Relaxed structures: Cmc21 MoP2(111) on Pnma Sb2S3(100)

4 cells of MoP2(111) on 3 of Sb2S3(100), with [10-1] along [010]; the film is strained by −1.2% and −3.6% in the plane and +1.2% along its normal. The learned potential PET-MAD placed the film on the substrate, for up to three pairs of terminations. DFT then relaxed up to 6 Å on each side of the interface, with the rest of the substrate held and the rest of the film rigid, and the same atoms of each slab alone.

The interface (40 Mo, 80 P, 72 S and 48 Sb atoms), relaxed in r2SCAN+rVV10:
240
Lattice="-11.5166 0 0 -3.8389 -11.2201 0 0 0 50.4" pbc="T T F"
S -14.405 -9.139 7.279
S -10.566 -9.139 7.279
S -6.727 -9.139 7.279
Sb -12.484 -10.792 7.968
Sb -8.645 -10.792 7.968
Sb -4.806 -10.792 7.968
S -12.484 -6.275 8.02
S -8.645 -6.275 8.02
S -4.806 -6.275 8.02
S -10.561 -1.448 9.095
S -6.722 -1.448 9.095
S -2.883 -1.448 9.095
Sb -10.565 -7.391 9.207
Sb -6.726 -7.391 9.207
Sb -2.887 -7.391 9.207
Sb -12.48 -3.622 9.956
Sb -8.642 -3.622 9.956
Sb -4.803 -3.622 9.956
S -12.481 -9.914 10.239
S -8.642 -9.914 10.239
S -4.803 -9.914 10.239
S -10.562 -4.971 10.99
S -6.724 -4.971 10.99
S -2.885 -4.971 10.99
Sb -10.568 -0.419 11.331
Sb -6.729 -0.419 11.331
Sb -2.89 -0.419 11.331
S -8.643 -2.197 12.007
S -4.805 -2.197 12.007
S -0.966 -2.197 12.007
S -10.557 -7.751 13.009
S -6.718 -7.751 13.009
S -2.879 -7.751 13.009
Sb -12.476 -5.997 13.661
Sb -8.637 -5.997 13.661
Sb -4.799 -5.997 13.661
S -12.476 -10.539 13.933
S -8.637 -10.539 13.933
S -4.799 -10.539 13.933
S -10.557 -4.241 14.782
S -6.718 -4.241 14.782
S -2.879 -4.241 14.782
Sb -14.396 -9.272 15.027
Sb -10.557 -9.272 15.027
Sb -6.718 -9.272 15.027
Sb -8.637 -1.948 15.682
Sb -4.799 -1.948 15.682
Sb -0.96 -1.948 15.682
S -12.476 -6.979 15.927
S -8.637 -6.979 15.927
S -4.799 -6.979 15.927
S -10.557 -0.681 16.776
S -6.718 -0.681 16.776
S -2.879 -0.681 16.776
Sb -10.557 -5.224 17.047
Sb -6.718 -5.224 17.047
Sb -2.879 -5.224 17.047
S -12.476 -3.47 17.7
S -8.637 -3.47 17.7
S -4.799 -3.47 17.7
S -14.396 -9.08 18.731
S -10.557 -9.08 18.731
S -6.718 -9.08 18.731
Sb -12.476 -10.834 19.383
Sb -8.637 -10.834 19.383
Sb -4.799 -10.834 19.383
S -12.476 -6.291 19.655
S -8.637 -6.291 19.655
S -4.799 -6.291 19.655
S -10.557 -1.369 20.503
S -6.718 -1.369 20.503
S -2.879 -1.369 20.503
Sb -10.557 -7.558 20.748
Sb -6.718 -7.558 20.748
Sb -2.879 -7.558 20.748
Sb -12.476 -3.662 21.404
Sb -8.637 -3.662 21.404
Sb -4.799 -3.662 21.404
S -12.476 -9.851 21.649
S -8.637 -9.851 21.649
S -4.799 -9.851 21.649
S -10.557 -4.929 22.497
S -6.718 -4.929 22.497
S -2.879 -4.929 22.497
Sb -10.557 -0.387 22.769
Sb -6.718 -0.387 22.769
Sb -2.879 -0.387 22.769
S -8.637 -2.14 23.421
S -4.799 -2.14 23.421
S -0.96 -2.14 23.421
S -2.813 -7.789 24.373
S -10.615 -7.742 24.406
S -6.752 -7.789 24.463
Sb -12.495 -6.085 24.983
Sb -5.059 -6.046 25.116
Sb -8.676 -5.782 25.218
S -8.654 -10.532 25.372
S -4.769 -10.534 25.351
S -12.422 -10.688 25.562
S -2.956 -3.976 26.078
S -10.45 -4.223 26.248
S -6.783 -4.346 26.302
Sb -14.384 -9.223 26.391
Sb -10.577 -9.22 26.407
Sb -6.689 -9.347 26.474
Sb -1.205 -2.355 26.727
S -4.733 -7.096 27.325
S -12.572 -6.987 27.337
S -8.681 -7.011 27.419
Sb -4.92 -1.68 27.437
S -2.745 -0.776 28.016
Sb -10.749 -5.388 28.458
Sb -2.998 -5.199 28.475
Sb -6.822 -5.485 28.642
S -12.514 -3.532 28.927
Sb -8.504 -0.629 28.893
S -9.756 -11.158 28.979
S -4.893 -3.545 29.273
S -13.439 -9.756 29.751
S -8.608 -3.951 29.824
P -7.716 -6.865 31.169
P -13.471 -6.691 31.161
P -2.923 -1.173 31.249
P -8.639 -1.153 31.316
P -10.585 -7.696 31.438
Mo -8.889 -11.18 31.467
Mo -14.586 -11.083 31.512
P -5.442 -10.695 31.51
P -4.858 -7.644 31.487
Mo -9.763 -5.497 31.491
Mo -4.05 -5.475 31.5
P -11.562 -2.029 31.511
P -12.159 -5.08 31.62
P -5.808 -2.123 31.572
P -6.42 -5.223 31.729
P -11.205 -10.709 31.771
Mo -12.625 -8.786 32.21
Mo -7.816 -3.259 32.233
Mo -6.832 -8.812 32.285
Mo -2.033 -3.131 32.329
P -9.184 -8.992 32.431
P -3.489 -8.959 32.509
P -10.217 -3.371 32.538
P -4.372 -3.367 32.582
P -9.406 -6.189 33.768
P -3.641 -6.17 33.766
P -4.592 -0.56 33.785
P -10.355 -0.547 33.776
Mo -10.521 -10.458 34.048
Mo -4.773 -10.448 34.012
P -12.24 -7.167 34.017
P -6.476 -7.175 34.04
Mo -11.486 -4.853 34.035
Mo -5.742 -4.86 34.051
P -7.425 -1.558 34.05
P -1.675 -1.538 34.064
P -7.156 -10.17 34.324
P -12.921 -10.143 34.285
P -8.146 -4.567 34.318
P -2.354 -4.56 34.307
Mo -14.285 -8.21 34.853
Mo -8.527 -8.222 34.855
Mo -9.475 -2.601 34.856
Mo -3.733 -2.606 34.87
P -5.151 -8.361 35.236
P -10.914 -8.349 35.227
P -6.115 -2.752 35.243
P -11.87 -2.747 35.238
P -10.101 -11.181 36.405
P -4.343 -11.181 36.405
P -11.061 -5.571 36.405
P -5.303 -5.571 36.405
Mo -12.189 -9.883 36.657
Mo -6.431 -9.883 36.657
P -8.142 -6.58 36.67
P -2.384 -6.58 36.67
Mo -7.391 -4.273 36.657
Mo -1.633 -4.273 36.657
P -9.102 -0.971 36.67
P -3.344 -0.971 36.67
P -14.591 -9.555 36.915
P -8.832 -9.555 36.915
P -9.792 -3.945 36.915
P -4.034 -3.945 36.915
Mo -10.193 -7.606 37.485
Mo -4.434 -7.606 37.485
Mo -11.152 -1.996 37.485
Mo -5.394 -1.996 37.485
P -12.579 -7.772 37.857
P -6.821 -7.772 37.857
P -7.781 -2.162 37.857
P -2.022 -2.162 37.857
P -11.803 -10.583 39.036
P -6.044 -10.583 39.036
P -12.762 -4.973 39.036
P -7.004 -4.973 39.036
Mo -13.874 -9.265 39.267
Mo -8.116 -9.265 39.267
P -9.854 -5.94 39.261
P -4.096 -5.94 39.261
Mo -9.076 -3.655 39.267
Mo -3.317 -3.655 39.267
P -10.814 -0.33 39.261
P -5.056 -0.33 39.261
P -10.526 -8.97 39.545
P -4.768 -8.97 39.545
P -11.486 -3.36 39.545
P -5.727 -3.36 39.545
Mo -11.872 -7.003 40.086
Mo -6.113 -7.003 40.086
Mo -7.073 -1.393 40.086
Mo -1.315 -1.393 40.086
P -8.515 -7.131 40.421
P -2.756 -7.131 40.421
P -9.474 -1.521 40.421
P -3.716 -1.521 40.421
P -13.477 -9.936 41.733
P -7.719 -9.936 41.733
P -8.678 -4.326 41.733
P -2.92 -4.326 41.733
Mo -9.825 -8.67 41.796
Mo -4.066 -8.67 41.796
Mo -10.784 -3.06 41.796
Mo -5.026 -3.06 41.796
P -10.576 -10.985 42.154
P -4.818 -10.985 42.154
P -12.132 -8.306 42.228
P -6.374 -8.306 42.228
P -11.536 -5.375 42.154
P -5.778 -5.375 42.154
P -7.334 -2.696 42.228
P -1.575 -2.696 42.228
Mo -13.652 -6.457 42.512
Mo -7.894 -6.457 42.512
Mo -8.854 -0.847 42.512
Mo -3.095 -0.847 42.512
P -10.088 -6.672 43.177
P -4.329 -6.672 43.177
P -11.047 -1.062 43.177
P -5.289 -1.062 43.177

The strained slab of Cmc21 MoP2(111) alone (40 Mo and 80 P atoms), relaxed in r2SCAN+rVV10:
120
Lattice="-11.5166 0 0 -3.8389 -11.2201 0 0 0 25.6" pbc="T T F"
P -13.449 -6.806 6.798
P -7.69 -6.806 6.798
P -8.65 -1.196 6.798
P -2.892 -1.196 6.798
Mo -14.554 -11.169 7.147
Mo -8.796 -11.169 7.147
P -11.185 -10.734 7.149
P -5.427 -10.734 7.149
P -10.602 -7.683 7.111
P -4.843 -7.683 7.111
Mo -9.756 -5.559 7.147
Mo -3.997 -5.559 7.147
P -12.145 -5.124 7.149
P -6.387 -5.124 7.149
P -11.561 -2.073 7.111
P -5.803 -2.073 7.111
Mo -12.592 -8.798 7.878
Mo -6.834 -8.798 7.878
Mo -7.794 -3.188 7.878
Mo -2.036 -3.188 7.878
P -9.186 -9.007 8.063
P -3.428 -9.007 8.063
P -10.146 -3.397 8.063
P -4.387 -3.397 8.063
P -9.41 -6.185 9.384
P -3.652 -6.185 9.384
P -10.37 -0.575 9.384
P -4.612 -0.575 9.384
Mo -10.535 -10.461 9.616
Mo -4.777 -10.461 9.616
P -12.248 -7.167 9.634
P -6.489 -7.167 9.633
Mo -11.495 -4.851 9.616
Mo -5.737 -4.851 9.616
P -7.449 -1.557 9.634
P -1.691 -1.557 9.634
P -12.922 -10.183 9.897
P -7.163 -10.183 9.897
P -8.123 -4.573 9.897
P -2.365 -4.573 9.897
Mo -14.287 -8.232 10.453
Mo -8.529 -8.232 10.453
Mo -9.489 -2.622 10.453
Mo -3.731 -2.622 10.453
P -10.917 -8.368 10.816
P -5.159 -8.368 10.816
P -11.877 -2.758 10.816
P -6.119 -2.758 10.816
P -10.103 -11.189 11.993
P -4.345 -11.189 11.993
P -11.063 -5.579 11.993
P -5.304 -5.579 11.993
Mo -12.191 -9.891 12.245
Mo -6.433 -9.891 12.245
Mo -7.393 -4.281 12.245
Mo -1.634 -4.281 12.245
P -8.144 -6.588 12.258
P -2.386 -6.588 12.258
P -9.104 -0.978 12.258
P -3.346 -0.978 12.258
P -14.592 -9.562 12.503
P -8.834 -9.562 12.503
P -9.794 -3.952 12.503
P -4.035 -3.952 12.503
Mo -10.195 -7.613 13.073
Mo -4.436 -7.613 13.073
Mo -11.154 -2.003 13.073
Mo -5.396 -2.003 13.073
P -12.581 -7.779 13.444
P -6.823 -7.779 13.444
P -7.782 -2.169 13.444
P -2.024 -2.169 13.444
P -11.804 -10.59 14.624
P -6.046 -10.59 14.624
P -12.764 -4.98 14.624
P -7.006 -4.98 14.624
P -9.856 -5.948 14.849
P -4.098 -5.948 14.849
P -10.816 -0.338 14.849
P -5.058 -0.338 14.849
Mo -13.876 -9.272 14.855
Mo -8.118 -9.272 14.855
Mo -9.078 -3.662 14.855
Mo -3.319 -3.662 14.855
P -10.528 -8.977 15.133
P -4.769 -8.977 15.133
P -11.487 -3.367 15.133
P -5.729 -3.367 15.133
Mo -11.873 -7.011 15.673
Mo -6.115 -7.011 15.673
Mo -7.075 -1.401 15.673
Mo -1.317 -1.401 15.673
P -8.516 -7.138 16.009
P -2.758 -7.138 16.009
P -9.476 -1.528 16.009
P -3.718 -1.528 16.009
P -13.479 -9.944 17.32
P -7.721 -9.944 17.32
P -8.68 -4.334 17.32
P -2.922 -4.334 17.32
Mo -9.826 -8.678 17.384
Mo -4.068 -8.678 17.384
Mo -10.786 -3.068 17.384
Mo -5.028 -3.068 17.384
P -10.578 -10.993 17.742
P -4.82 -10.993 17.742
P -11.538 -5.383 17.742
P -5.78 -5.383 17.742
P -12.134 -8.313 17.816
P -6.376 -8.313 17.816
P -7.336 -2.703 17.816
P -1.577 -2.703 17.816
Mo -13.654 -6.465 18.1
Mo -7.896 -6.465 18.1
Mo -8.856 -0.854 18.1
Mo -3.097 -0.854 18.1
P -10.089 -6.679 18.765
P -4.331 -6.679 18.765
P -11.049 -1.069 18.765
P -5.291 -1.069 18.765
